Computed properties of In2SSe2 (Imm2)

This crystal was derived from Ga2SSe2 (Imm2; itself a constructed crystal) by replacing Ga by In.

r2SCAN: meta-GGA DFT (our DFT code), gave the structure
HSE06: hybrid DFT (VASP), at the r2SCAN geometry

Computing times, on virtual CPUs of a shared AMD EPYC server
Method | k-points | One run
r2SCAN (our DFT code) | 7×7×7 | 68 s on 1 CPU
r2SCAN (VASP) | 7×7×7 | not given
r2SCAN+D4 (our DFT code) | 7×7×7 | 36 s on 1 CPU
TASK (VASP) | 7×7×7 | not given
DD-PBE0 (our DFT code) | 4×4×4 | 74 s on 1 CPU
HSE06 (VASP) | 4×4×4 | not given
One run is the wall time to compute the 5-atom cell from scratch, at fixed geometry with those k-points, plus any analysis of its bands, orbitals and charges, which differs between methods. One run of DD-PBE0 (our DFT code) leaves out the run for its permittivity.

The formation energy's elemental references include the S8 molecule. For the thermal conductivity, force constants were fitted to randomly displaced supercells, with k-meshes of their own, for the phonons' Boltzmann equation with three-phonon, four-phonon and isotope scattering. The crystal is perfect, ordered and at its 0 K volume, and conduction and scattering by electrons are left out. With r2SCAN or PBEsol, half of about 90 measured crystals came within a fifth and nine in ten within a factor of 2, not counting the softest and most anharmonic, for which no value is given. A random alloy can conduct several times less than an ordered one, and tens of times less if its masses differ widely. A learned potential lacks long-range dipole forces, and is typically 10 to 25% from DFT.

The crystal is orthorhombic (Imm2). Its primitive cell in fractional coordinates:
a, b, c = 4.107, 5.783, 7.063 Å; α, β, γ = 65.83°, 106.9°, 90°
S 0 0.2542 0
In 0.1562 0.8442 0.3124
In 0.8438 0.1567 0.6876
Se 0.3462 0.8659 0.6925
Se 0.6538 0.5584 0.3075

Method | Band gap (eV) | Formation energy (eV/atom) | Volume per atom (Å³) | Mean lattice thermal conductivity at 300 K (W/(m K))
r2SCAN | 1.20 | −0.696 | 29.01 | 3.7
HSE06 | 1.79 | n/a | n/a | n/a

In r2SCAN the gap is nearly direct; the valence edge is mainly S p; the conduction edge is mainly In s and Se p. In VASP, r2SCAN gives a mean lattice thermal conductivity at 300 K of 4.0 W/(m K). The machine-learned potential PET-OMat-S disagrees on the mean lattice thermal conductivity at 300 K, giving 2.4 W/(m K). Local-orbital WC in the program GPAW disagrees on the band gap, giving 0.63 eV.

At 0 K, r2SCAN finds no imaginary vibration at the zone centre.